Relaxed structures from a DFT study of interstitial Cu at the I2 stacking fault on (0001) in CdS (P63mc)

They can include metastable forms and reference structures, such as a clean host or a free molecule. Learned potentials proposed many of the starting structures, and made any amorphous part.

A guest at one site (Cd96CuS96, charge +1), relaxed in r2SCAN:
193
Lattice="12.4917 -7.2121 0 0 14.4242 0 -2.082 -1.202 27.0713" pbc="T T T"
Cd 10.412 -3.608 -0.001
Cd 0.001 0 0.011
Cd 4.163 0.003 -0.002
Cd 2.084 3.603 -0.002
Cd 10.413 3.606 -0.002
Cd 8.33 7.214 -0.002
Cd 2.082 10.82 -0.001
S 6.244 -3.608 2.538
S 8.323 0 2.539
S 6.243 3.604 2.538
S -0.002 7.211 2.538
S 4.162 7.207 2.539
S 10.409 -3.611 2.554
S -0.003 -0.002 2.569
S 4.157 0.004 2.552
S 2.082 3.597 2.552
S 10.413 3.605 2.553
S 8.329 7.214 2.553
S 2.078 10.819 2.554
Cd 10.406 -6.01 3.385
Cd 4.167 -2.404 3.358
Cd 8.324 -2.403 3.357
Cd 2.079 1.2 3.39
Cd 6.244 1.203 3.364
Cd 10.407 1.196 3.359
Cd 0.003 4.81 3.358
Cd 4.164 4.805 3.364
Cd 8.322 4.804 3.355
Cd 2.081 8.409 3.357
Cd 6.239 8.414 3.359
Cd -0.001 12.017 3.385
S 4.17 -2.402 5.915
S 8.318 -2.403 5.913
S 6.241 1.204 5.919
S 10.405 1.187 5.915
S 0.006 4.812 5.915
S 4.163 4.802 5.919
S 8.317 4.801 5.913
S 2.078 8.404 5.913
S 6.231 8.416 5.915
S 10.398 -6.008 5.956
S 2.07 1.194 5.959
S -0.004 12.008 5.956
Cd 6.245 -3.609 6.744
Cd 10.408 -3.58 6.718
Cd -0.016 -0.01 6.718
Cd 4.171 -0.006 6.745
Cd 8.318 -0.002 6.74
Cd 2.081 3.614 6.745
Cd 10.386 3.585 6.722
Cd -0.002 7.212 6.744
Cd 4.157 7.204 6.74
Cd 8.298 7.201 6.722
Cd 2.104 10.803 6.718
Cd 6.239 3.602 6.751
S 6.253 -3.61 9.3
S 10.416 -3.544 9.282
S 4.178 -0.004 9.301
S 8.316 0.002 9.296
S 2.086 3.619 9.301
S 6.249 3.607 9.307
S 10.378 3.579 9.285
S 0 7.219 9.3
S 4.16 7.2 9.296
S 8.289 7.197 9.285
S 2.139 10.792 9.282
S 0.001 0 9.387
Cd 10.287 -5.916 10.016
Cd 0.021 11.866 10.016
Cd 4.19 -2.394 10.146
Cd 8.312 -2.387 10.135
Cd 2.145 1.238 10.129
Cd 6.251 1.211 10.142
Cd 10.399 1.175 10.13
Cd 0.022 4.825 10.146
Cd 4.174 4.807 10.142
Cd 8.325 4.806 10.143
Cd 2.089 8.391 10.135
Cd 6.217 8.418 10.13
Cu -0.544 -0.315 11.62
S 10.483 -6.048 12.658
S 4.19 -2.413 12.691
S 8.358 -2.419 12.685
S 2.08 1.2 12.687
S 6.238 1.186 12.691
S 10.404 1.221 12.68
S 0.006 4.835 12.691
S 4.147 4.808 12.691
S 8.289 4.785 12.692
S 2.085 8.447 12.685
S 6.26 8.398 12.68
S 0.004 12.101 12.658
Cd 8.307 -4.808 13.534
Cd 6.274 -1.214 13.541
Cd 10.417 -1.182 13.543
Cd 4.174 2.409 13.545
Cd 2.086 6.04 13.541
Cd -0.01 9.598 13.534
Cd 4.185 9.611 13.543
Cd 2.153 -1.198 13.569
Cd 8.306 2.38 13.55
Cd 0.039 2.463 13.569
Cd 6.215 6.003 13.55
Cd 10.287 5.939 13.664
S 8.359 -4.814 16.065
S 2.099 -1.198 16.093
S 6.263 -1.204 16.081
S 10.421 -1.186 16.081
S 0.012 2.416 16.093
S 4.17 2.407 16.084
S 8.333 2.408 16.087
S 2.089 6.025 16.081
S 6.252 6.012 16.088
S 10.419 6.015 16.147
S 0.011 9.645 16.065
S 4.184 9.617 16.081
Cd 6.27 -3.609 16.925
Cd 10.422 -3.586 16.936
Cd 0.031 0.017 16.943
Cd 4.188 0.005 16.937
Cd 8.335 0.004 16.939
Cd 2.099 3.624 16.937
Cd 6.25 3.608 16.938
Cd 0.01 7.234 16.925
Cd 4.171 7.216 16.939
Cd 2.106 10.818 16.936
Cd 10.413 3.589 16.957
Cd 8.314 7.223 16.958
S 6.258 -3.606 19.464
S 10.416 -3.6 19.472
S 0.009 0.005 19.478
S 4.174 0.003 19.475
S 8.335 0.004 19.477
S 2.09 3.612 19.475
S 6.253 3.61 19.476
S 10.418 3.606 19.489
S 0.007 7.222 19.464
S 4.171 7.216 19.477
S 8.332 7.218 19.489
S 2.091 10.82 19.472
Cd 8.337 -4.799 20.323
Cd 2.092 -1.2 20.315
Cd 6.254 -1.203 20.312
Cd 10.42 -1.195 20.313
Cd 0.007 2.411 20.315
Cd 4.171 2.408 20.316
Cd 8.331 2.405 20.322
Cd 2.086 6.017 20.312
Cd 6.249 6.011 20.322
Cd 10.418 6.014 20.317
Cd 0.012 9.619 20.323
Cd 4.176 9.621 20.313
S 8.334 -4.806 22.863
S 2.085 -1.2 22.857
S 6.251 -1.202 22.855
S 10.416 -1.2 22.856
S 0.004 2.405 22.857
S 4.169 2.407 22.859
S 8.332 2.407 22.864
S 2.085 6.013 22.855
S 6.251 6.012 22.864
S 10.414 6.012 22.859
S 0.005 9.62 22.863
S 4.169 9.62 22.856
Cd 6.251 -3.604 23.692
Cd 10.416 -3.603 23.694
Cd 0.004 0.002 23.694
Cd 4.168 0.001 23.688
Cd 8.332 0.001 23.689
Cd 2.085 3.608 23.688
Cd 6.25 3.608 23.697
Cd 10.414 3.61 23.697
Cd 0.004 7.215 23.692
Cd 4.167 7.215 23.689
Cd 8.334 7.213 23.697
Cd 2.088 10.822 23.694
S 6.25 -3.607 26.239
S 10.412 -3.608 26.242
S -0.003 -0.002 26.243
S 4.162 -0.001 26.235
S 8.329 0.002 26.237
S 2.08 3.605 26.235
S 6.249 3.607 26.245
S 10.411 3.61 26.245
S 0.002 7.216 26.239
S 4.167 7.211 26.237
S 8.332 7.211 26.245
S 2.082 10.821 26.242
Cd 4.165 -4.808 27.058
Cd 6.246 -1.201 27.058
Cd 4.164 2.403 27.058
Cd -2.081 6.01 27.058
Cd 2.083 6.009 27.058

A guest at one site (Cd96CuS96, charge +1), relaxed in r2SCAN:
193
Lattice="12.4917 -7.2121 0 0 14.4242 0 -2.082 -1.202 27.0713" pbc="T T T"
Cd 10.408 -3.599 0.001
Cd -0.001 0 0.006
Cd 4.153 -0.008 0.022
Cd 8.338 -0.009 0.024
Cd 2.07 3.601 0.022
Cd 6.245 3.605 0.013
Cd 10.43 3.595 0.024
Cd 4.161 7.225 0.024
Cd 8.328 7.235 0.024
Cd 2.087 10.813 0.001
S 6.244 -3.607 2.541
S 10.406 -3.604 2.545
S -0.003 -0.002 2.549
S -0.001 7.211 2.541
S 2.082 10.814 2.545
S 4.158 -0.003 2.561
S 8.327 -0.004 2.562
S 2.076 3.602 2.561
S 6.241 3.603 2.557
S 10.412 3.6 2.563
S 4.16 7.213 2.561
S 8.324 7.217 2.563
Cd 10.411 -6.007 3.383
Cd 4.163 -2.41 3.384
Cd 8.324 -2.41 3.388
Cd 2.076 1.198 3.393
Cd 6.242 1.2 3.388
Cd 10.412 1.195 3.389
Cd -0.006 4.81 3.384
Cd 4.16 4.806 3.388
Cd 8.325 4.806 3.38
Cd 2.075 8.413 3.388
Cd 6.241 8.419 3.389
Cd 0.003 12.019 3.383
S 10.403 -6.013 5.93
S 4.16 -2.407 5.931
S 8.32 -2.408 5.934
S 2.076 1.199 5.939
S 6.239 1.199 5.936
S 10.402 1.194 5.935
S -0.004 4.805 5.931
S 4.158 4.803 5.936
S 8.318 4.802 5.93
S 2.075 8.409 5.934
S 6.235 8.411 5.935
S -0.006 12.016 5.93
Cd 6.239 -3.611 6.761
Cd 10.405 -3.609 6.753
Cd -0.008 -0.005 6.754
Cd 4.159 -0.004 6.763
Cd 8.319 -0.004 6.762
Cd 2.076 3.603 6.763
Cd 6.239 3.602 6.764
Cd 10.402 3.601 6.75
Cd -0.007 7.208 6.761
Cd 4.156 7.206 6.762
Cd 8.32 7.207 6.75
Cd 2.077 10.816 6.753
S 6.237 -3.615 9.313
S 10.405 -3.613 9.304
S -0.012 -0.007 9.306
S 4.156 -0.004 9.318
S 8.313 -0.006 9.316
S 2.075 3.601 9.318
S 6.234 3.599 9.319
S 10.395 3.597 9.303
S -0.012 7.208 9.313
S 4.152 7.202 9.316
S 8.313 7.203 9.303
S 2.074 10.817 9.304
Cd 10.394 -6.019 10.115
Cd 4.156 -2.411 10.126
Cd 8.323 -2.415 10.119
Cd 2.067 1.193 10.122
Cd 6.237 1.198 10.142
Cd 10.396 1.197 10.131
Cd -0.01 4.804 10.126
Cd 4.156 4.802 10.142
Cd 8.319 4.803 10.128
Cd 2.071 8.415 10.119
Cd 6.235 8.405 10.131
Cd -0.016 12.01 10.115
S 10.383 -6.026 12.671
S 4.157 -2.411 12.686
S 8.331 -2.422 12.676
S 2.045 1.181 12.69
S 6.229 1.197 12.711
S 10.388 1.195 12.689
S -0.009 4.806 12.686
S 4.151 4.795 12.711
S 8.315 4.8 12.685
S 2.068 8.426 12.676
S 6.229 8.399 12.689
S -0.027 12.004 12.671
Cd 8.309 -4.822 13.509
Cd 2.055 -1.236 13.482
Cd 6.253 -1.225 13.48
Cd 10.399 -1.206 13.511
Cd -0.043 2.398 13.481
Cd 4.123 2.38 13.451
Cd 8.319 2.406 13.521
Cd 2.066 6.027 13.48
Cd 6.244 6.001 13.521
Cd 10.395 6.002 13.51
Cd -0.021 9.607 13.509
Cd 4.155 9.609 13.511
S 2.043 -1.243 16.045
S 6.316 -1.245 16.048
S -0.055 2.39 16.044
S 2.08 6.092 16.048
S 8.319 -4.832 16.064
S 10.409 -1.21 16.067
S 4.13 2.385 16.11
S 8.314 2.413 16.079
S 6.246 5.993 16.079
S 10.409 6.009 16.065
S -0.025 9.62 16.065
S 4.157 9.619 16.067
Cd 4.195 -0.197 16.766
Cd 1.927 3.73 16.766
Cd 6.249 -3.648 16.915
Cd 10.367 -3.605 16.915
Cd -0.01 -0.006 16.912
Cd 8.358 0.021 16.916
Cd 6.246 3.606 16.93
Cd 10.398 3.617 16.914
Cd -0.034 7.235 16.915
Cd 4.197 7.227 16.916
Cd 8.332 7.196 16.914
Cd 2.062 10.781 16.915
Cu 3.413 1.969 18.234
S 4.12 0.106 19.427
S 2.152 3.514 19.426
S 6.24 -3.574 19.46
S 10.433 -3.597 19.459
S 0.001 0.001 19.453
S 8.345 0.025 19.46
S 6.296 3.634 19.49
S 10.446 3.612 19.461
S 0.025 7.19 19.46
S 4.194 7.214 19.46
S 8.351 7.24 19.461
S 2.102 10.834 19.459
Cd 8.335 -4.777 20.3
Cd 2.07 -1.193 20.31
Cd 6.259 -1.164 20.266
Cd 10.419 -1.198 20.31
Cd 0.002 2.389 20.309
Cd 8.385 2.421 20.326
Cd 2.122 6.001 20.266
Cd 10.414 6.012 20.313
Cd 6.289 6.051 20.326
Cd 0.031 9.606 20.3
Cd 4.171 9.622 20.31
Cd 4.353 2.512 20.632
S 8.327 -4.799 22.841
S 2.084 -1.201 22.846
S 6.235 -1.188 22.81
S 10.407 -1.199 22.848
S 0.002 2.405 22.845
S 2.088 5.994 22.81
S 0.008 9.611 22.84
S 4.165 9.613 22.848
S 8.335 2.407 22.863
S 6.252 6.014 22.863
S 10.412 6.011 22.853
S 4.179 2.412 23.058
Cd 6.246 -3.596 23.677
Cd 10.407 -3.603 23.691
Cd 4.163 -0.058 23.747
Cd 0 0 23.7
Cd 8.322 -0.003 23.693
Cd 2.031 3.634 23.747
Cd 10.427 3.606 23.697
Cd 0.009 7.207 23.677
Cd 4.158 7.208 23.693
Cd 8.336 7.227 23.697
Cd 2.083 10.814 23.691
Cd 6.315 3.646 23.778
S 6.246 -3.601 26.22
S 10.411 -3.606 26.231
S 0.001 0.001 26.238
S 8.325 -0.003 26.232
S 10.415 3.605 26.237
S 0.005 7.21 26.219
S 4.16 7.211 26.232
S 8.33 7.217 26.237
S 2.083 10.819 26.231
S 4.164 -0.011 26.273
S 2.072 3.612 26.273
S 6.261 3.615 26.298
Cd 4.167 -4.805 27.067
Cd -2.078 6.011 27.067

A guest at one site (Cd96CuS96, charge +1), relaxed in r2SCAN:
193
Lattice="12.4917 -7.2121 0 0 14.4242 0 -2.082 -1.202 27.0713" pbc="T T T"
Cd 0.012 0.007 0.001
S 6.266 -3.605 2.526
S 10.41 -3.611 2.532
S 8.357 0.001 2.526
S 6.265 3.617 2.524
S 10.423 3.619 2.538
S 0.011 7.229 2.526
S 4.179 7.237 2.526
S 8.346 7.217 2.538
S 2.078 10.82 2.532
S 0.026 0.015 2.569
S 4.195 -0.004 2.561
S 2.094 3.634 2.561
Cd 4.173 -2.431 3.326
Cd 2.119 1.223 3.297
Cd 6.29 1.217 3.33
Cd -0.019 4.829 3.326
Cd 4.199 4.839 3.33
Cd 10.418 -6.005 3.371
Cd 8.337 -2.397 3.358
Cd 10.426 1.217 3.358
Cd 8.343 4.817 3.362
Cd 2.092 8.418 3.358
Cd 6.267 8.42 3.358
Cd 0.008 12.025 3.371
S 10.42 -6.019 5.928
S 4.161 -2.489 5.893
S 8.324 -2.397 5.913
S 6.3 1.216 5.893
S 10.417 1.222 5.912
S -0.075 4.848 5.893
S 4.203 4.847 5.893
S 8.328 4.808 5.915
S 2.086 8.407 5.913
S 6.267 8.41 5.912
S -0.003 12.034 5.928
S 2.106 1.216 5.956
Cd 4.312 -0.124 6.599
Cd 2.049 3.796 6.599
Cd 6.275 -3.629 6.76
Cd 10.375 -3.627 6.76
Cd -0.008 -0.005 6.779
Cd 8.367 -0.003 6.76
Cd 6.255 3.611 6.756
Cd 10.404 3.617 6.759
Cd -0.005 7.248 6.76
Cd 4.181 7.247 6.76
Cd 8.335 7.201 6.759
Cd 2.046 10.798 6.76
Cu 2.832 1.635 8.076
S 6.214 -3.585 9.304
S 10.387 -3.629 9.303
S -0.055 -0.032 9.341
S 8.303 -0.011 9.304
S 4.092 0.09 9.267
S 2.124 3.499 9.266
S 6.246 3.606 9.296
S 10.387 3.575 9.307
S 0.003 7.173 9.304
S 4.142 7.196 9.304
S 8.289 7.208 9.307
S 2.051 10.81 9.303
Cd 4.117 -2.396 10.111
Cd 6.241 1.217 10.147
Cd 10.402 1.167 10.144
Cd -0.017 4.763 10.111
Cd 4.175 4.796 10.147
Cd 6.212 8.424 10.144
Cd 10.349 -6.022 10.171
Cd 8.312 -2.41 10.154
Cd 8.326 4.807 10.153
Cd 2.069 8.403 10.154
Cd -0.041 11.973 10.171
Cd 1.891 1.092 10.474
S 10.399 -6.014 12.709
S 4.156 -2.382 12.657
S 8.327 -2.41 12.693
S 6.244 1.197 12.685
S 10.409 1.188 12.686
S 0.015 4.79 12.657
S 4.159 4.809 12.684
S 8.322 4.805 12.694
S 2.076 8.416 12.693
S 6.234 8.42 12.686
S -0.009 12.013 12.709
S 2.074 1.197 12.9
Cd 8.311 -4.81 13.548
Cd 6.247 -1.207 13.537
Cd 10.421 -1.217 13.523
Cd 8.333 2.398 13.533
Cd 2.078 6.013 13.537
Cd 6.244 6.018 13.533
Cd -0.01 9.603 13.548
Cd 4.157 9.633 13.523
Cd 2.076 -1.271 13.608
Cd -0.062 2.433 13.608
Cd 4.217 2.434 13.58
Cd 10.398 6.003 13.555
S 8.321 -4.807 16.087
S 2.082 -1.217 16.132
S 6.243 -1.203 16.076
S 10.412 -1.209 16.067
S -0.012 2.411 16.132
S 4.173 2.409 16.112
S 8.329 2.403 16.075
S 2.08 6.008 16.076
S 6.245 6.011 16.075
S 10.408 6.009 16.092
S -0.003 9.61 16.087
S 4.159 9.621 16.067
Cd 6.238 -3.607 16.927
Cd 10.389 -3.597 16.95
Cd -0.007 -0.004 16.945
Cd 4.172 0 16.94
Cd 8.332 -0.003 16.914
Cd 2.086 3.613 16.94
Cd 6.26 3.614 16.938
Cd 10.409 3.602 16.929
Cd -0.005 7.205 16.927
Cd 4.164 7.217 16.914
Cd 8.324 7.213 16.929
Cd 2.079 10.795 16.95
S 6.247 -3.605 19.47
S 10.408 -3.603 19.488
S 0.002 0.001 19.486
S 4.167 0.001 19.481
S 8.332 0.001 19.46
S 2.085 3.608 19.481
S 6.252 3.609 19.478
S 10.413 3.609 19.472
S 0.001 7.212 19.47
S 4.167 7.215 19.46
S 8.332 7.214 19.472
S 2.084 10.815 19.488
Cd 8.325 -4.809 20.31
Cd 2.085 -1.202 20.313
Cd 6.253 -1.2 20.303
Cd 10.41 -1.196 20.308
Cd 0.002 2.407 20.313
Cd 4.169 2.407 20.309
Cd 8.334 2.403 20.302
Cd 2.087 6.015 20.303
Cd 6.248 6.016 20.302
Cd 10.411 6.01 20.313
Cd -0.002 9.614 20.31
Cd 4.169 9.613 20.308
S 8.337 2.409 22.849
S 6.255 6.016 22.849
S 8.335 -4.807 22.857
S 2.086 -1.198 22.862
S 6.253 -1.197 22.851
S 10.416 -1.2 22.855
S 0.006 2.405 22.862
S 4.17 2.408 22.857
S 2.09 6.014 22.851
S 10.42 6.016 22.86
S 0.004 9.622 22.857
S 4.169 9.62 22.855
Cd 6.253 -3.602 23.673
Cd 10.416 -3.603 23.683
Cd 0.007 0.004 23.696
Cd 4.171 0.002 23.68
Cd 8.334 0.006 23.675
Cd 2.088 3.611 23.68
Cd 6.255 3.611 23.673
Cd 10.415 3.612 23.684
Cd 0.007 7.216 23.673
Cd 4.173 7.215 23.675
Cd 8.336 7.213 23.684
Cd 2.087 10.822 23.683
S 6.256 -3.6 26.225
S 10.418 -3.602 26.238
S 4.174 0.003 26.235
S 8.339 0.012 26.226
S 2.09 3.613 26.235
S 6.259 3.614 26.225
S 10.418 3.619 26.237
S 0.01 7.218 26.225
S 4.18 7.216 26.226
S 8.344 7.212 26.237
S 2.09 10.823 26.238
S 0.014 0.008 26.255
Cd 4.177 -4.806 27.042
Cd 8.332 -4.806 27.047
Cd 6.263 -1.198 27.042
Cd 4.179 2.412 27.038
Cd -2.073 6.02 27.042
Cd 2.094 6.022 27.042
Cd 0.004 9.619 27.046
Cd 2.098 -1.2 27.061
Cd 0.01 2.417 27.061
Cd 8.337 2.413 27.054
Cd 6.258 6.014 27.054

A guest at one site (Cd96CuS96, charge +1), relaxed in r2SCAN:
193
Lattice="12.4917 -7.2121 0 0 14.4242 0 -2.082 -1.202 27.0713" pbc="T T T"
Cd 10.411 -3.608 0.001
Cd 0 -0.001 0.003
Cd 4.163 0 0.001
Cd 2.082 3.605 0.001
Cd 10.411 3.606 0.002
Cd -0.001 7.211 -0.002
Cd 8.328 7.212 0.002
Cd 2.081 10.819 0.001
Cd 6.245 10.817 -0.002
S 6.246 -3.607 2.548
S 8.328 0 2.546
S 6.244 3.605 2.547
S 0 7.212 2.548
S 4.164 7.211 2.546
S 10.41 -3.608 2.552
S 0 -0.001 2.555
S 4.163 0 2.552
S 2.082 3.604 2.552
S 10.411 3.606 2.553
S 8.329 7.212 2.553
S 2.081 10.818 2.552
Cd 10.41 -6.011 3.376
Cd 4.165 -2.405 3.368
Cd 8.327 -2.403 3.368
Cd 2.082 1.201 3.376
Cd 6.247 1.201 3.369
Cd 10.409 1.2 3.369
Cd 0 4.809 3.368
Cd 4.165 4.809 3.369
Cd 8.326 4.806 3.367
Cd 2.083 8.412 3.368
Cd 6.244 8.414 3.369
Cd 0 12.02 3.376
S 10.41 -6.011 5.935
S 4.168 -2.407 5.924
S 8.326 -2.402 5.924
S 2.082 1.201 5.935
S 6.249 1.201 5.924
S 10.408 1.198 5.924
S 0 4.812 5.924
S 4.166 4.811 5.924
S 8.323 4.805 5.923
S 2.084 8.41 5.924
S 6.242 8.414 5.924
S 0 12.02 5.935
Cd 6.249 -3.609 6.743
Cd 10.408 -3.6 6.733
Cd 0 -0.001 6.743
Cd 4.17 -0.003 6.733
Cd 2.083 3.612 6.733
Cd 6.242 3.603 6.743
Cd 10.404 3.601 6.732
Cd 0 7.216 6.743
Cd 4.164 7.211 6.75
Cd 8.321 7.209 6.732
Cd 2.087 10.813 6.732
Cd 8.328 -0.001 6.75
S 6.252 -3.61 9.302
S 10.409 -3.593 9.295
S 0 -0.001 9.327
S 4.176 -0.007 9.295
S 8.328 -0.001 9.31
S 2.082 3.619 9.295
S 6.239 3.602 9.302
S 10.398 3.598 9.295
S 0 7.219 9.302
S 4.164 7.211 9.31
S 8.316 7.205 9.295
S 2.093 10.81 9.295
Cd 10.376 -5.992 10.065
Cd 4.17 -2.408 10.108
Cd 8.324 -2.402 10.126
Cd 2.115 1.221 10.065
Cd 6.25 1.203 10.126
Cd 10.409 1.197 10.126
Cd 0 4.814 10.108
Cd 4.168 4.81 10.126
Cd 8.321 4.804 10.108
Cd 2.082 8.409 10.126
Cd 6.241 8.415 10.126
Cd 0 11.981 10.065
Cu 0 -0.001 12.454
S 10.48 -6.052 12.661
S 4.222 -2.438 12.668
S 8.366 -2.422 12.684
S 2.011 1.16 12.661
S 6.212 1.177 12.684
S 10.406 1.243 12.684
S 4.126 4.79 12.684
S 8.269 4.774 12.668
S 0 4.874 12.668
S 6.28 8.389 12.684
S 2.086 8.455 12.684
S 0 12.101 12.661
Cd 6.288 -1.222 13.539
Cd 10.405 -1.157 13.539
Cd 8.29 2.376 13.539
Cd 6.204 5.991 13.539
Cd 2.086 6.055 13.539
Cd 4.201 9.589 13.539
Cd 8.32 -4.804 13.556
Cd 2.227 -1.287 13.624
Cd 4.172 2.408 13.556
Cd 0 2.571 13.624
Cd 10.264 5.925 13.624
Cd 0 9.606 13.556
S 8.347 -4.82 16.083
S 2.094 -1.21 16.123
S 6.255 -1.211 16.079
S 10.412 -1.191 16.079
S 0 2.417 16.123
S 4.144 2.392 16.083
S 8.316 2.4 16.079
S 2.079 6.021 16.079
S 6.237 6.001 16.079
S 10.397 6.003 16.122
S 0 9.638 16.083
S 4.175 9.612 16.079
Cd 6.257 -3.613 16.933
Cd 0 -0.001 16.932
Cd 8.328 -0.001 16.941
Cd 6.234 3.599 16.932
Cd 0 7.225 16.933
Cd 4.164 7.212 16.941
Cd 10.4 -3.581 16.955
Cd 4.19 -0.005 16.955
Cd 2.091 3.631 16.955
Cd 10.392 3.585 16.955
Cd 8.301 7.207 16.955
Cd 2.099 10.797 16.955
S 6.249 -3.609 19.47
S 10.407 -3.603 19.486
S -0.001 -0.001 19.47
S 4.168 -0.001 19.486
S 8.328 -0.001 19.476
S 2.084 3.609 19.486
S 6.242 3.604 19.469
S 10.407 3.602 19.486
S 0 7.215 19.47
S 4.164 7.211 19.476
S 8.323 7.211 19.486
S 2.084 10.814 19.486
Cd 8.326 -4.808 20.327
Cd 2.081 -1.202 20.318
Cd 6.251 -1.208 20.323
Cd 10.412 -1.196 20.323
Cd 0 2.402 20.318
Cd 4.166 2.405 20.327
Cd 8.32 2.402 20.323
Cd 2.08 6.016 20.323
Cd 6.241 6.004 20.323
Cd 10.41 6.01 20.319
Cd 0 9.613 20.327
Cd 4.171 9.614 20.323
S 8.328 -4.809 22.865
S 2.08 -1.202 22.858
S 6.247 -1.204 22.862
S 10.41 -1.201 22.862
S -0.001 2.402 22.859
S 4.164 2.404 22.865
S 8.326 2.404 22.862
S 2.081 6.011 22.862
S 6.245 6.008 22.862
S 10.41 6.01 22.859
S -0.001 9.616 22.865
S 4.165 9.616 22.862
Cd 6.247 -3.607 23.701
Cd 10.411 -3.606 23.697
Cd -0.001 -0.001 23.699
Cd 4.163 -0.002 23.695
Cd 8.328 0 23.698
Cd 2.08 3.606 23.695
Cd 6.245 3.605 23.702
Cd 10.408 3.607 23.697
Cd 0 7.213 23.701
Cd 4.164 7.211 23.698
Cd 8.328 7.21 23.697
Cd 2.083 10.819 23.697
S 6.247 -3.607 26.244
S 10.41 -3.607 26.242
S -0.001 -0.001 26.243
S 4.162 -0.002 26.24
S 8.328 0.001 26.242
S 2.08 3.605 26.24
S 6.246 3.606 26.246
S 10.409 3.607 26.243
S 0 7.213 26.244
S 4.165 7.211 26.242
S 8.328 7.211 26.243
S 2.081 10.818 26.242
Cd 6.245 -1.202 27.068
Cd 4.162 2.403 27.068
Cd 2.082 6.009 27.068
